Relaxed structures: Cmcm Pd3S(001) on P63/mcm Ti5Si3(10-11)

3 cells of Pd3S(001) on 1 of Ti5Si3(10-11), with [100] along [1-210]; the film is strained by +2.3% and +1.0% in the plane and −3.8% along its normal. The learned potential PET-MAD placed the film on the substrate, for up to three pairs of terminations. DFT then relaxed up to 6 Å on each side of the interface, with the rest of the substrate held and the rest of the film rigid, and the same atoms of each slab alone.

The interface (36 Pd, 12 S, 18 Si and 30 Ti atoms), relaxed in r2SCAN+rVV10:
96
Lattice="7.44 0 0 3.72 8.2195 0 0 0 35.84" pbc="T T F"
Ti 3.822 6.325 6.644
Si 5.296 4.081 6.797
Si 6.769 0.535 6.979
Ti 7.56 3.048 7.149
Ti 1.873 0.364 7.183
Si 8.889 5.218 7.403
Ti 4.697 1.747 8.002
Ti 6.547 5.961 8.088
Si 2.264 2.45 8.548
Ti 3.659 4.687 8.599
Ti 9.287 7.189 8.914
Si 4.495 7.132 9.01
Ti 7.446 1.443 9.305
Si 5.996 3.623 9.275
Ti 8.374 4.308 9.943
Ti 2.792 0.172 9.96
Si 5.184 0.898 10.524
Ti 3.745 3.089 10.594
Si 2.925 5.567 10.94
Ti 5.594 5.53 10.967
Ti 3.713 8.043 11.306
Si 1.47 2.001 11.364
Ti 6.51 2.698 11.938
Ti 8.37 6.808 11.938
Si 5.984 7.526 12.512
Ti 3.71 1.5 12.617
Si 4.521 3.968 12.934
Ti 1.854 3.969 12.967
Si 5.974 0.417 13.345
Ti 3.708 6.442 13.282
Ti 0.947 1.106 13.948
Ti 6.522 5.232 13.905
Si 8.879 5.909 14.635
Ti 7.437 8.051 14.605
Ti 5.611 2.384 14.906
Si 2.966 2.318 15.032
Ti 3.684 4.817 15.271
Si 5.215 6.968 15.402
Ti 8.318 3.575 15.849
Ti 10.265 7.788 15.826
Si 5.929 4.433 16.348
Si 4.489 0.859 16.758
Ti 1.808 0.805 16.893
Ti 7.363 6.581 17.005
Si 9.589 5.314 17.265
Ti 3.845 3.273 17.496
Ti 6.52 1.966 17.844
Ti 4.53 6.277 17.808
Pd 1.425 2.977 18.379
Pd 9.655 7.434 18.413
Pd 6.373 4.402 18.61
Pd 3.569 0.805 18.95
S 6.36 6.83 19.445
Pd 0.891 0.329 19.466
S 6.089 1.102 19.99
Pd 8.379 5.635 20.027
Pd 4.686 2.999 20.161
S 2.576 3.981 20.168
Pd 3.904 5.867 20.232
Pd 7.435 2.819 20.681
Pd 2.457 2.083 21.471
Pd 6.12 5.073 21.524
Pd 9.765 7.679 21.536
S 6.122 3.273 23.02
Pd 3.871 4.116 22.997
Pd 4.652 6.87 23.042
S 2.393 0.454 23.052
Pd 4.669 1.396 23.089
Pd 7.573 1.379 23.129
Pd 8.387 4.129 23.058
S 9.836 5.983 23.09
Pd 7.555 6.86 23.08
Pd 2.385 2.233 24.58
Pd 6.105 4.973 24.58
Pd 9.825 7.713 24.58
Pd 0.936 0.315 26.098
Pd 3.84 0.317 26.1
S 6.113 1.231 26.078
Pd 4.655 3.054 26.098
Pd 7.56 3.057 26.1
S 2.393 3.97 26.078
Pd 3.84 5.797 26.1
Pd 8.376 5.794 26.098
S 6.112 6.71 26.078
Pd 2.388 2.284 27.624
Pd 6.108 5.023 27.624
Pd 9.828 7.763 27.624
Pd 4.673 1.565 28.957
Pd 7.549 1.562 28.955
Pd 3.829 4.302 28.955
Pd 8.393 4.305 28.957
Pd 4.673 7.045 28.957
Pd 7.549 7.042 28.955
S 2.393 0.623 29.243
S 6.113 3.362 29.243
S 9.833 6.102 29.243

The strained slab of Cmcm Pd3S(001) alone (36 Pd and 12 S atoms), relaxed in r2SCAN+rVV10:
48
Lattice="7.44 0 0 3.72 8.2195 0 0 0 24" pbc="T T F"
S 6.071 2.117 6.617
Pd 5.823 4.371 7.085
Pd 9.495 8.188 7.243
Pd 8.208 2.747 7.325
Pd 3.838 2.363 7.431
S 6.012 6.623 7.87
S 2.434 4.027 8.114
Pd 8.364 5.755 8.159
Pd 3.748 5.841 8.274
Pd 0.855 0.22 8.38
Pd 3.572 0.032 8.908
Pd 6.091 2.028 9.029
Pd 2.287 2.403 9.724
Pd 6.11 5.093 9.678
Pd 9.786 7.571 9.842
S 6.082 3.274 11.115
S 2.354 0.538 11.163
Pd 4.616 1.402 11.3
Pd 7.532 1.381 11.304
Pd 3.841 4.146 11.266
Pd 8.31 4.139 11.325
S 9.796 5.92 11.342
Pd 4.653 6.877 11.256
Pd 7.51 6.859 11.381
Pd 2.356 2.201 12.793
Pd 6.076 4.941 12.793
Pd 9.796 7.681 12.793
Pd 0.907 0.283 14.311
Pd 3.811 0.285 14.313
S 6.084 1.199 14.291
Pd 4.627 3.023 14.311
Pd 7.531 3.025 14.313
S 2.364 3.938 14.291
Pd 3.811 5.765 14.313
Pd 8.347 5.763 14.311
S 6.083 6.678 14.291
Pd 2.359 2.252 15.837
Pd 6.079 4.991 15.837
Pd 9.799 7.731 15.837
Pd 4.644 1.533 17.17
Pd 7.52 1.53 17.168
Pd 3.8 4.27 17.168
Pd 8.364 4.273 17.17
Pd 4.644 7.013 17.17
Pd 7.52 7.01 17.168
S 2.364 0.591 17.456
S 6.084 3.33 17.456
S 9.804 6.07 17.456

The interface (36 Pd, 12 S, 18 Si and 30 Ti atoms), relaxed in r2SCAN+rVV10:
96
Lattice="7.44 0 0 3.72 8.2195 0 0 0 35.84" pbc="T T F"
Ti 2.866 3.259 6.534
Si 5.217 4.114 6.941
Ti 3.793 6.278 6.917
Si 6.757 0.484 7.316
Ti 1.908 0.522 7.446
Ti 7.508 2.988 7.469
Si 8.925 5.137 7.644
Ti 4.654 1.768 8.282
Ti 6.512 5.917 8.367
Si 2.257 2.509 8.905
Ti 3.71 4.706 8.969
Ti 9.277 7.146 9.214
Si 4.494 7.165 9.26
Ti 7.446 1.442 9.623
Si 5.993 3.596 9.645
Ti 2.786 0.176 10.262
Ti 8.36 4.325 10.275
Si 5.179 0.892 10.83
Ti 3.739 3.089 10.95
Ti 5.585 5.545 11.264
Si 2.915 5.565 11.268
Ti 3.715 8.032 11.602
Si 1.464 1.993 11.695
Ti 6.51 2.698 12.256
Ti 8.37 6.808 12.257
Si 5.983 7.528 12.825
Ti 3.705 1.513 12.949
Si 4.538 4.002 13.217
Ti 1.86 3.935 13.325
Si 5.982 0.432 13.637
Ti 3.715 6.451 13.605
Ti 0.942 1.117 14.278
Ti 6.534 5.203 14.274
Ti 7.459 8.026 14.909
Si 8.914 5.862 14.979
Ti 5.575 2.426 15.141
Si 2.956 2.272 15.42
Ti 3.784 4.775 15.573
Si 5.242 6.983 15.748
Ti 10.275 7.776 16.098
Ti 8.406 3.566 16.322
Si 5.998 4.363 16.856
Si 4.481 0.888 17.003
Ti 1.755 0.795 17.301
Si 9.724 5.513 17.401
Ti 7.402 6.55 17.356
Pd 6.57 2.031 17.574
Ti 3.683 3.291 17.9
Ti 4.668 6.173 18.18
Pd 9.811 7.645 18.655
Pd 3.72 0.78 19.126
Pd 1.174 2.329 19.344
Pd 9.293 5.027 19.633
S 6.865 5.795 19.658
Pd 5.665 2.407 20.243
S 3.261 3.194 20.181
Pd 5.424 7.715 20.165
S 7.164 0.678 20.278
Pd 4.696 4.966 20.418
Pd 8.048 7.195 21.002
Pd 7.298 4.252 21.481
Pd 3.253 7.046 21.68
Pd 3.279 1.554 21.751
Pd 5.68 6.183 23.036
S 7.168 2.623 23.135
Pd 4.909 3.466 23.113
Pd 1.106 0.689 23.223
Pd 5.656 0.756 23.21
S 3.422 5.308 23.191
S 7.136 8.021 23.236
Pd 1.954 3.475 23.282
Pd 8.574 6.146 23.415
Pd 3.383 1.559 24.731
Pd 7.103 4.299 24.731
Pd 3.383 7.039 24.731
S 7.096 0.556 26.229
Pd 1.113 2.38 26.249
S 3.376 3.296 26.229
Pd 4.833 5.12 26.249
S 7.096 6.036 26.229
Pd 8.553 7.86 26.249
Pd 5.648 2.383 26.251
Pd 9.368 5.123 26.251
Pd 5.648 7.863 26.251
Pd 3.38 1.609 27.775
Pd 7.1 4.349 27.775
Pd 3.38 7.089 27.775
Pd 1.095 0.891 29.108
Pd 5.659 0.888 29.106
Pd 1.939 3.628 29.106
Pd 4.815 3.631 29.108
Pd 5.659 6.368 29.106
Pd 8.535 6.371 29.108
S 7.095 2.688 29.394
S 3.375 5.428 29.394
S 7.095 8.168 29.394

The interface (36 Pd, 12 S, 18 Si and 30 Ti atoms), relaxed in r2SCAN+rVV10:
96
Lattice="7.44 0 0 3.72 8.2195 0 0 0 35.84" pbc="T T F"
Ti 2.867 3.226 6.609
Ti 8.175 7.548 6.776
Si 5.199 4.103 7.017
Ti 3.834 6.309 6.992
Si 6.68 0.494 7.317
Ti 1.885 0.514 7.548
Ti 7.504 3.029 7.564
Si 8.935 5.2 7.68
Ti 4.647 1.757 8.357
Ti 6.514 5.914 8.421
Si 2.248 2.502 8.995
Ti 3.691 4.692 9.04
Si 4.511 7.136 9.37
Ti 9.297 7.146 9.353
Ti 7.437 1.421 9.681
Si 5.991 3.591 9.728
Ti 2.803 0.171 10.345
Ti 8.361 4.318 10.356
Si 5.186 0.901 10.923
Ti 3.737 3.086 11.035
Ti 5.587 5.538 11.354
Si 2.917 5.552 11.358
Ti 3.72 8.021 11.676
Si 1.459 1.98 11.774
Ti 6.51 2.698 12.342
Ti 8.37 6.808 12.343
Ti 3.696 1.502 13.039
Si 5.974 7.494 12.958
Si 4.538 3.983 13.318
Ti 1.851 3.953 13.384
Si 5.981 0.449 13.71
Ti 3.66 6.43 13.682
Ti 0.931 1.131 14.31
Ti 6.53 5.177 14.407
Ti 7.505 8.031 15.001
Si 8.91 5.853 15.107
Ti 5.552 2.408 15.284
Si 2.93 2.254 15.501
Si 5.239 7.078 15.65
Ti 3.77 4.753 15.653
Ti 8.35 3.57 16.248
Ti 10.247 7.818 16.177
Si 5.941 4.273 17.055
Si 4.517 0.867 17.15
Ti 1.542 0.869 17.356
Ti 7.362 6.47 17.419
Si 9.72 5.489 17.583
Pd 4.58 6.307 17.798
Pd 6.568 2.059 17.916
Ti 3.548 3.175 17.97
Pd 8.309 4.038 18.783
Pd 9.738 7.587 18.783
Pd 3.363 0.432 19.031
Pd 5.732 4.579 19.53
S 7.236 1.077 20.043
S 7.132 6.445 19.993
S 3.513 3.826 20.196
Pd 4.944 7.443 20.213
Pd 4.991 2.039 20.381
Pd 1.928 2.163 20.386
Pd 7.151 2.995 21.581
Pd 3.433 5.612 21.567
Pd 3.517 0.008 21.685
Pd 1.17 0.954 23.065
Pd 5.734 0.962 23.108
S 3.45 1.794 23.141
Pd 1.997 3.68 23.116
S 3.43 7.306 23.114
Pd 4.899 3.68 23.159
S 7.179 4.6 23.152
Pd 5.696 6.418 23.15
Pd 8.632 6.402 23.211
Pd 3.456 0.097 24.658
Pd 7.176 2.837 24.658
Pd 3.456 5.577 24.658
S 7.183 1.1 26.157
Pd 2.006 2.016 26.176
Pd 4.91 2.013 26.178
S 3.463 3.84 26.157
Pd 5.726 4.755 26.176
Pd 8.63 4.753 26.178
S 7.183 6.579 26.157
Pd 4.91 7.493 26.178
Pd 9.446 7.495 26.176
Pd 3.459 0.047 27.702
Pd 7.179 2.787 27.702
Pd 3.459 5.527 27.702
Pd 1.179 0.768 29.033
Pd 5.743 0.765 29.035
Pd 2.023 3.505 29.035
Pd 4.899 3.508 29.033
Pd 5.743 6.245 29.035
Pd 8.62 6.248 29.033
S 3.464 1.708 29.321
S 7.184 4.448 29.321
S 3.464 7.187 29.321
